Relaxed structures from a DFT study of an O vacancy in amorphous InGaZnO4

They can include metastable forms and reference structures, such as a clean host or a free molecule. Learned potentials proposed many of the starting structures, and made any amorphous part.

A periodic cell (Ga24In24O95Zn24, charge +2), relaxed in r2SCAN:
167
Lattice="12.9229 0 0 0 12.9229 0 0 0 12.9229" pbc="T T T"
O 2.104 6.913 0.019
Zn 7.145 12.007 0
O 12.853 1.732 0.141
Ga 0.021 10.621 0.091
Ga 11.037 2.139 0.208
O 5.816 0.772 0.279
O 11.606 9.518 0.605
In 3.799 0.61 0.786
O 1.636 4.214 0.789
O 8.106 5.748 0.921
Ga 9.536 6.96 1.015
O 8.307 0.184 1.136
O 10.964 0.297 1.07
Ga 3.48 4.201 1.246
O 6.625 10.629 1.284
O 3.34 10.567 1.394
Ga 0.104 0.457 1.536
O 5.417 7.888 1.513
O 0.533 11.597 1.512
In 9.126 4.053 1.73
O 9.232 8.616 1.736
Zn 6.901 1.416 1.781
O 1.966 0.92 1.866
Ga 2.002 6.815 1.878
O 11.027 3.016 1.97
O 7.224 3.306 2.038
In 12.483 4.653 2.009
O 10.494 5.802 2.148
Ga 5.021 10.931 2.066
O 3.555 5.858 2.253
In 7.248 8.919 2.386
Zn 10.832 9.661 2.384
Ga 9.623 12.826 2.353
Zn 2.288 11.796 2.54
O 4.44 12.598 2.581
O 3.644 3.248 2.844
O 0.546 6.283 2.813
O 2.496 8.342 2.786
Ga 4.311 8.099 2.956
O 10.193 11.331 3.236
O 12.624 0.614 3.368
O 5.143 9.732 3.46
O 9.519 1.198 3.654
In 1.986 2.219 3.653
O 0.235 3.391 3.709
O 7.768 7.205 3.667
O 6.497 1.537 3.782
Zn 9.549 6.21 3.799
In 11.356 2.153 3.916
Ga 7.06 3.408 3.936
Zn 4.017 4.877 3.925
O 8.845 4.339 3.957
Zn 1.269 9.275 3.986
O 12.172 9.631 3.96
O 1.587 11.198 4.218
Zn 4.903 0.602 4.286
O 7.776 9.805 4.396
O 5.91 4.737 4.483
In 12.396 11.77 4.45
O 4.812 7.313 4.564
Zn 0.911 6.375 4.731
Ga 6.445 6.463 4.7
O 3.102 0.989 4.812
Zn 8.033 0.954 4.857
Zn 9.258 11.078 4.992
Zn 5.894 10.314 5.099
O 10.113 7.389 5.208
O 2.801 5.51 5.33
Ga 8.473 8.357 5.399
O 1.594 8.056 5.507
Zn 11.292 8.998 5.568
O 4.956 12.043 5.645
Zn 9.458 3.784 5.691
O 12.413 5.659 5.714
O 7.79 2.721 5.806
Zn 3.375 7.364 5.848
O 11.186 2.816 5.9
Zn 0.009 3.884 5.853
In 2.678 12.187 5.857
O 10.914 11.966 5.972
O 8.05 12.345 5.971
O 1.772 3.054 6.17
O 7.217 7.249 6.226
O 0.652 12.857 6.275
O 9.457 9.528 6.554
Zn 10.956 6.258 6.712
Ga 2.853 4.424 6.806
O 5.859 9.925 7.005
O 2.423 10.512 7.012
Zn 6.38 12.009 7.034
Zn 1.207 9.042 7.118
O 12.307 9.665 7.15
O 9.728 4.806 7.321
O 4.515 3.825 7.385
In 1.006 1.619 7.555
Ga 7.605 2.229 7.568
In 9.415 12.431 7.591
O 3.999 7.804 7.694
Zn 4.074 10.117 7.739
In 12.426 11.75 7.657
In 6.129 8.013 7.826
O 6.23 1.036 7.912
O 9.248 1.532 8.034
O 2.847 0.75 8.058
In 10.963 2.757 8.144
O 0.009 3.452 8.139
O 2.246 5.448 8.259
O 11.194 7.291 8.304
In 4.426 2.029 8.428
In 10.491 9.285 8.439
O 12.098 0.886 8.511
Zn 5.728 4.663 8.727
Ga 8.539 5.12 8.672
O 7.623 11.851 8.732
O 7.452 3.603 8.782
O 6.891 6.228 8.753
O 10.628 11.349 8.852
Ga 2.887 7.035 8.974
O 1.368 8.171 9.015
Zn 0.847 4.607 9.348
O 0.86 11.72 9.436
Ga 12.579 7.461 9.479
O 4.081 10.954 9.479
O 6.354 8.88 9.735
Ga 6.509 0.032 9.787
O 10.384 3.622 9.95
In 2.834 12.64 9.996
O 4.726 3.598 10.103
O 9.11 9.008 10.107
O 4.79 0.812 10.163
Zn 0.793 9.958 10.17
Zn 8.226 10.745 10.247
O 9.043 5.852 10.25
O 11.969 9.029 10.277
In 12.524 0.342 10.495
O 12.796 5.949 10.483
O 3.778 6.584 10.518
In 7.73 7.433 10.508
O 1.431 1.359 10.581
Ga 5.298 10.132 10.571
O 7.421 1.221 10.828
In 8.813 2.681 10.929
O 1.947 4.381 11.063
Ga 3.779 4.822 11.061
O 6.499 11.461 11.105
In 10.768 5.265 11.35
O 10.553 1.116 11.469
In 5.625 2.222 11.652
In 10.468 9.21 11.813
O 12.012 11.726 11.812
O 7.083 3.699 11.892
O 6.409 6.853 11.931
O 4.281 9.345 11.879
O 1.372 9.894 12.016
O 9.223 11.037 12
O 3.105 12.291 12.095
O 10.158 7.174 12.243
In 1.654 2.568 12.259
Ga 1 5.578 12.258
Ga 10.344 12.407 12.357
Ga 3.009 10.502 12.545
O 9.85 3.507 12.635
In 4.444 7.374 12.591
O 3.696 2.569 12.827
O 12.268 5.022 12.839
O 4.619 5.076 12.777
Ga 6.719 5.244 12.751

A periodic cell (Ga24In24O95Zn24, charge +2), relaxed in r2SCAN:
167
Lattice="12.9229 0 0 0 12.9229 0 0 0 12.9229" pbc="T T T"
O 2.083 6.869 0.004
Zn 7.119 11.989 0.002
O 12.837 1.678 0.143
Ga 12.905 10.559 0.083
O 5.781 0.716 0.17
Ga 11.01 2.094 0.192
O 11.57 9.454 0.592
In 3.789 0.514 0.788
O 1.588 4.158 0.772
O 8.07 5.684 0.947
Ga 9.515 6.884 1.014
O 10.893 0.263 1.06
O 8.185 0.137 1.24
Ga 3.431 4.142 1.238
O 6.623 10.557 1.274
O 3.41 10.948 1.378
Ga 0.057 0.413 1.53
O 0.414 11.532 1.535
O 5.372 7.897 1.567
In 9.065 3.956 1.719
O 9.22 8.547 1.728
O 1.958 0.796 1.889
Zn 6.686 1.278 1.889
Ga 1.984 6.796 1.864
O 11 2.97 1.958
O 7.155 3.211 2.028
In 12.449 4.624 2.004
Ga 5.114 11.058 2.14
O 10.463 5.734 2.151
O 3.508 5.81 2.235
In 7.243 8.859 2.348
Zn 10.795 9.619 2.372
Ga 9.562 12.798 2.368
O 4.919 12.829 2.524
Zn 2.112 11.741 2.571
O 2.45 8.405 2.663
O 3.59 3.208 2.85
O 0.532 6.26 2.807
Ga 4.255 8.211 2.978
O 10.163 11.295 3.24
O 12.599 0.578 3.363
O 4.947 9.868 3.516
In 1.945 2.166 3.644
O 9.513 1.153 3.691
O 0.209 3.361 3.704
O 7.734 7.173 3.664
Zn 9.503 6.159 3.787
O 6.47 1.596 3.932
In 11.335 2.127 3.913
Ga 7.014 3.415 3.924
O 8.8 4.291 3.942
Zn 3.969 4.843 3.902
O 12.116 9.572 3.943
Zn 1.195 9.209 3.959
O 1.507 11.129 4.248
Zn 4.897 0.601 4.376
O 7.702 9.761 4.377
In 12.318 11.725 4.437
O 5.859 4.745 4.464
O 4.773 7.379 4.555
O 3.039 0.86 4.727
Zn 0.899 6.32 4.724
Ga 6.377 6.47 4.682
Zn 8.035 0.984 4.915
Zn 9.198 11.044 4.987
Zn 5.849 10.28 5.129
O 10.068 7.335 5.203
O 2.796 5.486 5.335
Ga 8.428 8.315 5.383
O 1.576 8.018 5.474
Zn 11.244 8.95 5.557
Zn 9.445 3.775 5.688
O 12.413 5.628 5.734
O 4.915 12.027 5.705
O 7.804 2.737 5.879
O 11.168 2.796 5.899
Zn 12.921 3.846 5.867
Zn 3.354 7.338 5.859
In 2.636 12.128 5.874
O 10.878 11.921 5.98
O 8.029 12.322 5.974
O 1.774 3.007 6.155
O 7.162 7.223 6.218
O 0.622 12.82 6.277
O 9.416 9.488 6.532
Zn 10.94 6.231 6.708
Ga 2.846 4.384 6.802
O 5.835 9.893 7.031
O 2.394 10.456 7.028
Zn 6.366 11.984 7.047
Zn 1.172 8.99 7.1
O 12.273 9.615 7.131
O 9.714 4.789 7.325
O 4.507 3.783 7.381
In 0.985 1.579 7.553
Ga 7.606 2.204 7.611
In 9.394 12.398 7.598
O 3.975 7.767 7.699
In 12.403 11.702 7.65
In 6.104 7.981 7.842
Zn 4.046 10.071 7.763
O 6.227 1.008 7.915
O 2.833 0.699 8.02
O 9.241 1.489 8.082
In 10.948 2.723 8.141
O 12.921 3.419 8.116
O 2.238 5.405 8.257
O 11.166 7.26 8.308
In 4.412 1.981 8.408
In 10.459 9.246 8.428
O 12.072 0.845 8.495
Zn 5.713 4.615 8.739
Ga 8.516 5.105 8.661
O 7.602 11.809 8.735
O 7.454 3.575 8.831
O 6.863 6.193 8.757
O 10.607 11.301 8.85
Ga 2.864 6.997 8.978
O 1.344 8.132 9.011
Zn 0.83 4.566 9.34
O 0.83 11.671 9.432
Ga 12.555 7.426 9.48
O 4.014 10.864 9.52
O 6.305 8.824 9.769
Ga 6.491 12.918 9.792
O 10.391 3.586 9.953
In 2.801 12.602 9.955
O 4.763 0.764 10.133
O 4.688 3.56 10.101
O 9.075 8.963 10.1
O 9.017 5.815 10.249
Zn 0.789 9.916 10.196
O 11.957 8.991 10.292
Zn 8.193 10.7 10.251
In 12.498 0.307 10.479
O 1.387 1.356 10.518
O 12.774 5.906 10.471
O 3.764 6.563 10.523
In 7.695 7.384 10.532
Ga 5.262 10.085 10.609
O 7.407 1.197 10.804
In 8.777 2.674 10.898
O 1.928 4.345 11.056
Ga 3.757 4.798 11.059
O 6.474 11.418 11.104
In 10.749 5.227 11.338
O 10.551 1.07 11.451
In 5.597 2.193 11.635
In 10.429 9.155 11.805
O 12.008 11.684 11.806
O 7.048 3.685 11.861
O 6.388 6.837 11.986
O 4.27 9.346 11.978
O 9.201 11.001 11.998
O 3.003 12.305 12.037
O 1.377 9.854 12.06
In 1.64 2.51 12.229
O 10.108 7.122 12.236
Ga 0.976 5.527 12.257
Ga 10.339 12.359 12.335
O 9.817 3.457 12.624
In 4.411 7.342 12.628
Ga 2.995 10.54 12.562
O 4.588 5.038 12.779
O 12.233 5.007 12.839
Ga 6.68 5.198 12.768
O 3.655 2.514 12.853

A periodic cell (Ga24In24O95Zn24, charge +2), relaxed in HSE06:
167
Lattice="12.9229 0 0 0 12.9229 0 0 0 12.9229" pbc="T T T"
O 2.059 6.875 0.017
Zn 7.095 11.976 0.023
Ga 12.915 10.593 0.079
O 12.829 1.74 0.206
Ga 11.013 2.108 0.225
O 5.783 0.766 0.284
O 11.564 9.509 0.585
In 3.776 0.58 0.783
O 1.61 4.191 0.79
O 8.085 5.71 0.907
Ga 9.507 6.925 1.012
O 10.918 0.271 1.058
O 8.255 0.132 1.17
Ga 3.45 4.181 1.247
O 6.578 10.58 1.29
O 3.306 10.529 1.395
Ga 0.08 0.43 1.546
O 5.378 7.862 1.502
O 0.499 11.576 1.489
In 9.101 4.032 1.744
O 9.187 8.573 1.734
Zn 6.872 1.388 1.799
O 1.946 0.876 1.877
Ga 1.964 6.775 1.87
O 10.987 2.996 1.99
In 12.45 4.612 2.004
O 7.224 3.27 2.06
O 10.458 5.773 2.149
Ga 4.98 10.884 2.076
O 3.522 5.833 2.249
In 7.214 8.886 2.39
Zn 10.788 9.629 2.367
Ga 9.596 12.793 2.351
Zn 2.243 11.758 2.522
O 4.42 12.561 2.565
O 3.605 3.234 2.844
O 0.52 6.224 2.811
O 2.457 8.301 2.773
Ga 4.27 8.056 2.942
O 10.152 11.294 3.23
O 12.56 0.555 3.363
O 5.105 9.684 3.462
In 1.974 2.19 3.638
O 9.503 1.15 3.661
O 0.214 3.326 3.692
O 7.725 7.177 3.664
O 6.46 1.519 3.799
Zn 9.505 6.184 3.799
In 11.33 2.111 3.916
Ga 7.039 3.385 3.948
Zn 3.994 4.859 3.927
O 8.82 4.313 3.973
Zn 1.228 9.232 3.978
O 12.127 9.596 3.956
O 1.53 11.164 4.2
Zn 4.867 0.562 4.283
O 7.741 9.764 4.396
In 12.342 11.72 4.436
O 5.889 4.712 4.485
O 4.766 7.264 4.545
Zn 0.883 6.33 4.736
Ga 6.407 6.441 4.697
O 3.055 0.947 4.804
Zn 8.007 0.934 4.855
Zn 9.218 11.047 4.988
Zn 5.854 10.274 5.103
O 10.073 7.354 5.216
O 2.777 5.465 5.345
Ga 8.441 8.327 5.405
O 1.561 8.02 5.499
Zn 11.261 8.967 5.574
O 4.92 12.007 5.643
Zn 9.43 3.743 5.707
O 12.4 5.618 5.738
O 7.762 2.688 5.813
Zn 12.895 3.836 5.844
Zn 3.34 7.323 5.848
In 2.63 12.133 5.81
O 11.16 2.773 5.893
O 10.898 11.931 5.968
O 8.029 12.32 5.973
O 1.734 3.026 6.192
O 7.16 7.245 6.216
O 0.642 12.818 6.296
O 9.435 9.495 6.548
Zn 10.929 6.221 6.717
Ga 2.822 4.386 6.821
O 5.827 9.898 7.012
O 2.421 10.471 6.97
Zn 6.355 11.993 7.029
Zn 1.185 9.016 7.111
O 12.287 9.645 7.15
O 9.706 4.772 7.331
O 4.477 3.793 7.41
In 0.981 1.582 7.549
Ga 7.581 2.199 7.574
In 9.388 12.403 7.582
O 3.971 7.751 7.696
In 12.398 11.72 7.651
In 6.085 7.985 7.824
Zn 4.052 10.122 7.754
O 6.202 1.015 7.923
O 9.23 1.499 8.006
O 2.807 0.781 8.137
In 10.937 2.713 8.158
O 12.896 3.387 8.173
O 2.216 5.411 8.27
O 11.18 7.284 8.292
In 10.464 9.258 8.431
O 12.075 0.846 8.513
In 4.412 2.011 8.457
Zn 5.714 4.639 8.726
Ga 8.542 5.066 8.703
O 6.883 6.209 8.744
O 7.603 11.839 8.739
O 7.423 3.579 8.769
O 10.595 11.313 8.824
Ga 2.856 6.998 8.977
O 1.338 8.133 9.012
Zn 0.813 4.576 9.348
O 0.844 11.69 9.426
Ga 12.549 7.434 9.48
O 4.054 10.941 9.495
O 6.31 8.849 9.726
Ga 6.495 0.009 9.801
O 10.297 3.609 9.934
In 2.814 12.627 10.022
O 4.707 3.577 10.121
O 9.078 8.974 10.099
O 4.784 0.79 10.177
Zn 0.765 9.931 10.17
Zn 8.217 10.727 10.249
O 9.024 5.848 10.262
O 11.94 8.999 10.278
In 12.514 0.302 10.477
O 12.751 5.918 10.479
O 3.739 6.548 10.525
In 7.686 7.406 10.475
Ga 5.275 10.11 10.573
O 1.398 1.298 10.66
O 7.402 1.203 10.833
In 8.793 2.643 10.968
O 1.912 4.343 11.074
Ga 3.742 4.789 11.071
O 6.484 11.428 11.108
In 10.736 5.237 11.357
O 10.554 1.096 11.472
In 5.601 2.197 11.658
In 10.439 9.164 11.8
O 12.011 11.716 11.804
O 7.057 3.664 11.9
O 6.391 6.82 11.915
O 4.258 9.312 11.875
O 1.349 9.877 12.014
O 9.236 11.007 11.979
O 3.113 12.249 12.105
In 1.621 2.545 12.287
Ga 0.964 5.542 12.259
O 10.164 7.141 12.259
Ga 10.344 12.379 12.339
Ga 2.988 10.464 12.547
O 9.829 3.47 12.648
In 4.436 7.346 12.577
Ga 6.701 5.218 12.736
O 3.66 2.538 12.838
O 12.238 4.976 12.835
O 4.592 5.051 12.777

A periodic cell (Ga24In24O95Zn24, charge +2), relaxed in r2SCAN:
167
Lattice="12.9229 0 0 0 12.9229 0 0 0 12.9229" pbc="T T T"
O 1.935 6.832 0.003
Zn 7.27 11.936 0.026
O 5.922 0.775 0.17
O 0.079 1.686 0.223
Ga 11.239 2.242 0.322
O 11.309 9.634 0.476
O 8.955 5.693 0.6
Ga 9.934 7.358 0.576
In 3.922 0.395 0.699
O 1.673 4.024 0.718
O 10.926 0.471 1.072
Ga 3.493 4.132 1.176
O 6.654 10.408 1.159
In 7.041 8.367 1.302
O 3.543 10.92 1.295
O 5.007 7.956 1.392
O 8.118 0.036 1.533
Ga 0.231 0.382 1.548
O 0.433 11.483 1.469
O 2.123 0.675 1.905
In 9.223 4.039 1.924
Ga 1.951 6.849 1.865
Zn 6.726 1.303 1.956
In 0.025 4.381 2.023
O 11.195 3.16 2.069
Ga 5.263 10.998 2.135
O 3.415 5.782 2.193
O 7.399 3.237 2.298
O 10.371 7.79 2.258
Zn 11.024 9.619 2.426
Ga 9.672 12.871 2.39
Zn 2.194 11.579 2.479
O 5.042 12.779 2.489
O 2.391 8.461 2.663
O 3.748 3.211 2.788
O 0.509 6.226 2.817
O 7.554 7.248 3.027
Ga 4.206 8.366 2.972
O 10.364 11.359 3.186
O 12.701 0.613 3.342
In 2.17 2.076 3.595
Zn 9.487 6.846 3.65
O 4.922 9.952 3.587
O 9.717 1.257 3.691
O 0.49 3.304 3.784
O 9.499 4.939 3.8
Zn 3.963 4.925 3.857
O 6.456 1.574 4.036
In 11.534 2.209 3.993
O 12.305 9.643 3.966
Ga 6.834 3.391 4.066
Zn 1.348 9.302 4.084
O 1.617 11.229 4.225
Ga 6.437 6.653 4.349
Zn 4.957 0.442 4.361
O 5.877 4.892 4.371
O 4.729 7.382 4.441
In 12.396 11.777 4.424
Zn 0.863 6.335 4.744
O 7.91 9.847 4.655
Zn 8.208 1.17 4.835
Zn 9.261 11.203 4.846
O 3.197 0.946 4.889
Zn 6.024 10.244 5.157
O 2.755 5.482 5.295
O 10.072 7.65 5.45
O 1.541 8.024 5.525
Zn 11.573 8.834 5.507
O 8.003 3.083 5.621
Zn 9.638 4.245 5.561
O 4.967 11.901 5.724
Zn 3.346 7.33 5.797
Ga 8.471 8.558 5.821
O 11.219 2.992 5.882
O 12.389 5.777 5.891
O 10.884 11.757 5.947
In 2.664 12.173 5.925
O 8.152 12.513 5.897
O 7.223 7.176 5.963
Zn 0.052 3.993 6.084
O 1.776 3.078 6.343
O 0.622 12.846 6.258
Ga 2.881 4.476 6.837
O 2.487 10.4 6.919
Zn 6.382 12.454 6.859
Zn 11.034 6.344 7.053
O 5.976 9.657 7.056
Zn 1.236 8.956 7.239
O 12.261 9.534 7.179
O 6.187 1.414 7.326
O 8.876 9.503 7.338
Ga 7.658 2.47 7.377
O 4.542 3.928 7.398
O 9.754 4.858 7.452
In 0.999 1.622 7.649
O 3.999 7.652 7.616
Zn 4.173 10.041 7.636
In 12.421 11.686 7.588
In 9.389 12.459 7.603
In 6.079 7.668 7.7
O 9.212 1.599 7.915
O 2.878 0.699 7.956
In 10.886 2.831 8.091
O 12.833 3.496 8.197
O 2.203 5.495 8.24
In 4.479 2.019 8.301
O 12.043 0.914 8.396
O 7.374 11.967 8.536
In 10.563 9.311 8.564
Zn 5.792 4.661 8.744
Zn 7.525 10.039 8.66
O 7.477 3.63 8.779
O 7.012 6.228 8.849
O 10.904 7.206 8.76
O 10.682 11.445 8.833
Ga 8.668 5.061 8.979
Ga 2.845 7.075 8.982
O 1.493 8.293 9.067
Zn 0.76 4.76 9.277
O 4.048 10.838 9.396
O 0.839 11.618 9.356
O 6.239 8.817 9.661
O 10.112 3.808 9.914
In 2.865 12.553 9.858
O 4.863 0.731 9.974
O 8.955 9.192 10.037
Ga 6.5 12.688 10.015
O 4.757 3.513 10.058
Zn 0.877 9.806 10.124
In 12.496 0.229 10.323
Ga 11.874 7.414 10.338
O 1.399 1.279 10.379
O 3.823 6.487 10.434
O 11.851 9.245 10.407
O 12.884 5.932 10.59
Ga 5.175 10.041 10.598
O 7.409 1.149 10.744
In 7.686 7.698 10.731
O 8.681 5.783 10.776
Ga 3.692 4.705 10.934
In 8.871 2.47 10.97
O 1.88 4.25 10.976
O 6.321 11.322 11.222
O 10.745 1.269 11.349
In 5.64 2.204 11.586
In 10.624 5.017 11.646
In 10.044 9.78 11.717
O 4.136 9.182 11.842
O 11.951 11.789 11.794
O 7.204 3.594 11.929
O 10.879 7.093 11.932
O 3.07 12.223 11.947
In 1.734 2.408 12.09
O 1.317 9.859 12.052
O 9.055 11.553 12.106
Ga 0.937 5.442 12.203
Ga 7.512 5.305 12.316
O 6.478 6.834 12.263
Ga 10.403 12.661 12.347
In 4.247 7.137 12.531
Ga 2.984 10.459 12.521
O 4.337 4.979 12.647
O 3.703 2.364 12.754
O 9.814 3.288 12.757
O 8.603 8.469 12.784
O 12.272 4.724 12.915
Ga 12.803 10.558 12.915

A periodic cell (Ga24In24O95Zn24, charge +2), relaxed in HSE06:
167
Lattice="12.9229 0 0 0 12.9229 0 0 0 12.9229" pbc="T T T"
O 12.275 4.742 0.004
O 1.933 6.829 0.001
Zn 7.285 11.933 0.033
O 5.921 0.798 0.173
O 0.07 1.726 0.273
Ga 11.223 2.238 0.344
O 11.318 9.653 0.462
O 8.91 5.679 0.619
Ga 9.898 7.311 0.582
In 3.927 0.407 0.683
O 1.679 4.035 0.73
O 10.913 0.47 1.059
Ga 3.494 4.158 1.185
O 6.644 10.425 1.177
O 3.528 10.877 1.301
O 5.044 7.934 1.372
In 7.057 8.413 1.358
O 0.435 11.498 1.437
O 8.119 0.033 1.547
Ga 0.228 0.387 1.55
O 2.122 0.681 1.893
Zn 6.741 1.316 1.945
In 9.227 4.063 1.942
Ga 1.946 6.839 1.856
In 0.024 4.369 2.017
O 11.174 3.173 2.083
Ga 5.234 10.995 2.134
O 3.422 5.798 2.196
O 10.384 7.766 2.242
O 7.428 3.231 2.313
Zn 11.032 9.599 2.407
Ga 9.68 12.862 2.383
Zn 2.18 11.587 2.452
O 4.998 12.771 2.475
O 2.399 8.443 2.653
O 3.754 3.231 2.786
O 0.521 6.198 2.817
Ga 4.213 8.337 2.943
O 7.562 7.281 3.054
O 10.347 11.339 3.169
O 12.665 0.578 3.333
In 2.197 2.081 3.563
O 4.94 9.916 3.566
O 9.74 1.228 3.699
O 0.498 3.25 3.728
Zn 9.506 6.863 3.666
O 9.487 4.956 3.812
Zn 3.976 4.946 3.861
O 6.45 1.575 4.025
In 11.546 2.196 3.987
O 12.298 9.637 3.962
Ga 6.837 3.389 4.064
Zn 1.343 9.288 4.062
O 1.598 11.221 4.199
Zn 4.947 0.446 4.349
O 5.897 4.895 4.362
Ga 6.445 6.658 4.359
O 4.728 7.362 4.418
In 12.381 11.757 4.407
O 7.912 9.85 4.685
Zn 8.211 1.173 4.815
Zn 0.864 6.331 4.75
Zn 9.257 11.21 4.833
O 3.174 0.937 4.876
Zn 6.015 10.237 5.151
O 2.758 5.475 5.304
O 10.071 7.679 5.462
O 1.549 8.027 5.516
Zn 11.565 8.879 5.53
O 7.999 3.073 5.613
Zn 9.638 4.227 5.561
O 4.97 11.905 5.711
Zn 3.351 7.324 5.787
Ga 8.464 8.563 5.847
O 11.223 2.979 5.87
O 12.389 5.787 5.902
O 10.899 11.732 5.935
In 2.645 12.152 5.873
O 8.161 12.522 5.896
O 7.21 7.189 5.976
Zn 0.022 4.006 6.131
O 1.75 3.094 6.342
O 0.63 12.829 6.264
Ga 2.867 4.475 6.845
Zn 6.384 12.476 6.848
O 2.513 10.407 6.889
Zn 11.016 6.359 7.05
O 5.964 9.656 7.053
Zn 1.251 8.97 7.227
O 12.269 9.55 7.202
O 6.176 1.427 7.331
Ga 7.654 2.468 7.369
O 4.517 3.926 7.423
O 8.873 9.478 7.375
O 9.76 4.855 7.457
In 0.996 1.612 7.601
O 4.013 7.595 7.608
Zn 4.187 10.102 7.648
In 12.418 11.691 7.592
In 9.379 12.464 7.595
In 6.071 7.682 7.704
O 9.218 1.599 7.882
O 2.862 0.755 8.014
In 10.884 2.817 8.094
O 12.82 3.478 8.209
O 2.182 5.49 8.245
In 4.483 2.031 8.323
O 12.066 0.913 8.401
O 7.373 11.978 8.533
In 10.563 9.324 8.589
O 7.465 3.647 8.742
Zn 5.786 4.671 8.749
Zn 7.528 10.053 8.673
O 7.017 6.248 8.85
O 10.909 7.23 8.757
O 10.667 11.451 8.803
Ga 8.668 5.047 8.974
Ga 2.847 7.064 8.973
O 1.527 8.31 9.051
Zn 0.751 4.751 9.287
O 0.842 11.626 9.35
O 4.057 10.873 9.41
O 6.241 8.836 9.653
O 10.106 3.779 9.912
In 2.868 12.577 9.884
O 4.88 0.747 9.982
Ga 6.511 12.701 10.017
O 4.759 3.523 10.076
O 8.959 9.162 10.071
Zn 0.872 9.804 10.114
In 12.521 0.243 10.32
O 3.806 6.475 10.434
Ga 11.839 7.413 10.351
O 11.841 9.239 10.426
O 1.408 1.253 10.475
O 12.838 5.917 10.596
Ga 5.183 10.059 10.601
O 7.423 1.163 10.734
In 7.67 7.665 10.687
O 8.7 5.763 10.764
Ga 3.679 4.701 10.948
In 8.884 2.464 11.007
O 1.867 4.253 10.993
O 6.34 11.331 11.213
O 10.747 1.269 11.356
In 5.648 2.208 11.584
In 10.657 4.998 11.619
O 4.152 9.18 11.834
In 10.006 9.743 11.759
O 11.98 11.816 11.782
O 7.213 3.58 11.931
O 10.847 7.07 11.94
O 1.326 9.873 12.039
O 3.125 12.205 11.954
In 1.728 2.426 12.133
O 9.078 11.54 12.122
Ga 0.929 5.454 12.205
O 6.469 6.797 12.177
Ga 7.519 5.294 12.294
Ga 10.425 12.651 12.33
In 4.284 7.136 12.507
Ga 2.994 10.445 12.52
O 4.327 4.988 12.652
O 3.701 2.366 12.751
O 9.835 3.31 12.754
O 8.579 8.447 12.826
Ga 12.807 10.567 12.888
